Relaxed structures: Fm-3m Cu(111) on Fm-3m Rb2O(111)

13 cells of Cu(111) on 4 of Rb2O(111), with [4-1-3] along [10-1]; the film is strained by +4.2% and +4.2% in the plane and −2.8% along its normal. The learned potential PET-MAD placed the film on the substrate, for up to three pairs of terminations. DFT then relaxed up to 6 Å on each side of the interface, with the rest of the substrate held and the rest of the film rigid, and the same atoms of each slab alone.

The interface (Cu78O20Rb40), relaxed in r2SCAN+rVV10:
138
Lattice="9.4834 0 0 -4.7417 8.2129 0 0 0 44.8" pbc="T T F"
Rb 2.376 1.365 6.898
Rb 7.118 1.365 6.898
Rb 0.005 5.471 6.898
Rb 4.747 5.471 6.898
O -0.007 2.737 8.068
O 4.735 2.737 8.068
O -2.378 6.844 8.068
O 2.364 6.844 8.068
Rb -2.368 4.105 9.015
Rb 2.374 4.105 9.015
Rb -4.739 8.211 9.015
Rb 0.003 8.211 9.015
Rb 0 2.737 10.98
Rb 4.742 2.737 10.98
Rb -2.371 6.843 10.98
Rb 2.371 6.843 10.98
O 0 0 11.962
O 4.742 0 11.962
O -2.371 4.106 11.962
O 2.371 4.106 11.962
Rb 2.371 1.369 12.93
Rb 7.113 1.369 12.93
Rb 0 5.475 12.93
Rb 4.742 5.475 12.93
Rb 0 0 14.866
Rb 4.742 0 14.866
Rb -2.371 4.106 14.866
Rb 2.371 4.106 14.866
O 2.371 1.369 15.833
O 7.113 1.369 15.833
O 0 5.475 15.833
O 4.742 5.475 15.833
Rb 0 2.738 16.801
Rb 4.742 2.738 16.801
Rb -2.371 6.844 16.801
Rb 2.371 6.844 16.801
Rb 2.371 1.369 18.737
Rb 7.113 1.369 18.737
Rb 0 5.475 18.737
Rb 4.742 5.475 18.737
O 0 2.738 19.705
O 4.742 2.738 19.705
O -2.371 6.844 19.705
O 2.371 6.844 19.705
Rb 0.005 0.019 20.722
Rb 2.382 4.107 20.72
Rb 7.111 4.103 20.72
Rb -0.005 8.204 20.721
Rb 4.751 2.717 22.741
Rb 0.014 2.771 22.746
Rb -2.384 6.836 22.741
Rb 2.391 6.856 22.727
O 0.013 0.029 23.49
O 2.401 4.119 23.485
O 7.112 4.102 23.492
O 0.004 8.189 23.489
Rb 2.371 1.358 24.832
Rb 7.16 1.379 24.837
Rb 4.736 5.444 24.836
Rb 0.022 5.527 24.833
Cu 2.164 0.12 28.044
Cu 4.723 0.761 28.007
Cu 0.342 2.027 28.016
Cu 2.903 2.664 28.036
Cu 5.449 3.288 28.016
Cu -1.48 3.917 28.01
Cu 1.079 4.545 28.033
Cu 3.618 5.183 28.045
Cu -3.292 5.817 28.034
Cu -0.756 6.457 28.043
Cu 1.806 7.077 28.018
Cu 4.356 7.714 28.007
Cu 7.275 1.393 28.073
Cu 0.702 0.542 29.992
Cu 3.266 1.17 29.994
Cu 5.805 1.805 29.999
Cu -1.109 2.444 30.001
Cu 1.44 3.062 29.997
Cu 3.996 3.701 30
Cu 6.547 4.326 29.991
Cu -0.387 4.961 29.993
Cu 2.161 5.596 30.001
Cu 4.724 6.23 29.993
Cu -2.209 6.856 30.008
Cu 0.349 7.496 29.993
Cu 2.903 8.111 29.999
Cu 6.192 0.332 31.979
Cu 8.743 0.965 31.979
Cu 1.813 1.593 31.978
Cu 4.365 2.228 31.981
Cu 6.919 2.858 31.979
Cu -0.008 3.493 31.981
Cu 2.543 4.122 31.979
Cu 5.099 4.756 31.978
Cu -1.834 5.383 31.98
Cu 0.716 6.02 31.978
Cu 3.273 6.647 31.981
Cu -3.66 7.284 31.98
Cu -1.102 7.914 31.979
Cu 2.194 0.141 33.967
Cu 4.747 0.773 33.967
Cu 7.3 1.404 33.967
Cu 0.37 2.036 33.967
Cu 2.923 2.668 33.967
Cu 5.476 3.3 33.967
Cu -1.454 3.931 33.967
Cu 1.099 4.563 33.967
Cu 3.653 5.195 33.967
Cu -3.278 5.827 33.967
Cu -0.724 6.458 33.967
Cu 1.829 7.09 33.967
Cu 4.382 7.722 33.967
Cu 0.737 0.559 35.949
Cu 3.291 1.19 35.949
Cu 5.844 1.822 35.949
Cu -1.086 2.454 35.949
Cu 1.467 3.086 35.949
Cu 4.02 3.717 35.949
Cu 6.573 4.349 35.949
Cu -0.357 4.981 35.949
Cu 2.196 5.613 35.949
Cu 4.75 6.245 35.949
Cu -2.18 6.876 35.949
Cu 0.373 7.508 35.949
Cu 2.926 8.14 35.949
Cu 6.209 0.349 37.914
Cu 8.762 0.981 37.914
Cu 1.832 1.613 37.914
Cu 4.385 2.244 37.914
Cu 6.938 2.876 37.914
Cu 0.008 3.508 37.914
Cu 2.561 4.139 37.914
Cu 5.114 4.771 37.914
Cu -1.816 5.403 37.914
Cu 0.737 6.035 37.914
Cu 3.291 6.667 37.914
Cu -3.64 7.298 37.914
Cu -1.086 7.93 37.914

The strained slab of Fm-3m Cu(111) alone (Cu78), relaxed in r2SCAN+rVV10:
78
Lattice="9.4834 0 0 -4.7417 8.2129 0 0 0 23.04" pbc="T T F"
Cu 2.175 0.124 6.584
Cu 4.728 0.755 6.584
Cu 7.281 1.388 6.583
Cu 0.351 2.019 6.584
Cu 2.905 2.652 6.584
Cu 5.457 3.283 6.584
Cu -1.472 3.914 6.584
Cu 1.082 4.548 6.584
Cu 3.633 5.178 6.583
Cu -3.296 5.809 6.584
Cu -0.743 6.442 6.583
Cu 1.811 7.072 6.583
Cu 4.363 7.706 6.584
Cu 0.716 0.546 8.548
Cu 3.268 1.178 8.548
Cu 5.822 1.809 8.548
Cu -1.108 2.441 8.549
Cu 1.445 3.073 8.548
Cu 3.998 3.706 8.548
Cu 6.551 4.337 8.548
Cu -0.378 4.969 8.547
Cu 2.174 5.601 8.549
Cu 4.728 6.231 8.547
Cu -2.202 6.863 8.549
Cu 0.351 7.495 8.548
Cu 2.903 8.127 8.548
Cu 6.186 0.337 10.53
Cu 8.739 0.968 10.53
Cu 1.809 1.6 10.53
Cu 4.362 2.232 10.53
Cu 6.915 2.864 10.53
Cu -0.014 3.496 10.529
Cu 2.539 4.127 10.53
Cu 5.091 4.759 10.53
Cu -1.838 5.391 10.53
Cu 0.714 6.023 10.53
Cu 3.268 6.654 10.53
Cu -3.662 7.286 10.529
Cu -1.109 7.918 10.531
Cu 2.173 0.127 12.51
Cu 4.726 0.758 12.51
Cu 7.279 1.39 12.51
Cu 0.349 2.022 12.51
Cu 2.902 2.654 12.51
Cu 5.456 3.286 12.51
Cu -1.475 3.917 12.51
Cu 1.079 4.549 12.51
Cu 3.632 5.181 12.51
Cu -3.298 5.813 12.51
Cu -0.745 6.444 12.51
Cu 1.808 7.076 12.51
Cu 4.361 7.708 12.51
Cu 0.717 0.544 14.492
Cu 3.27 1.176 14.492
Cu 5.823 1.808 14.492
Cu -1.107 2.44 14.492
Cu 1.446 3.072 14.492
Cu 3.999 3.703 14.492
Cu 6.553 4.335 14.492
Cu -0.377 4.967 14.492
Cu 2.176 5.599 14.492
Cu 4.729 6.23 14.492
Cu -2.201 6.862 14.492
Cu 0.352 7.494 14.492
Cu 2.905 8.126 14.492
Cu 6.188 0.335 16.457
Cu 8.741 0.967 16.457
Cu 1.811 1.598 16.457
Cu 4.364 2.23 16.457
Cu 6.917 2.862 16.457
Cu -0.013 3.494 16.457
Cu 2.54 4.125 16.457
Cu 5.094 4.757 16.457
Cu -1.837 5.389 16.457
Cu 0.717 6.021 16.457
Cu 3.27 6.652 16.457
Cu -3.66 7.284 16.457
Cu -1.107 7.916 16.457
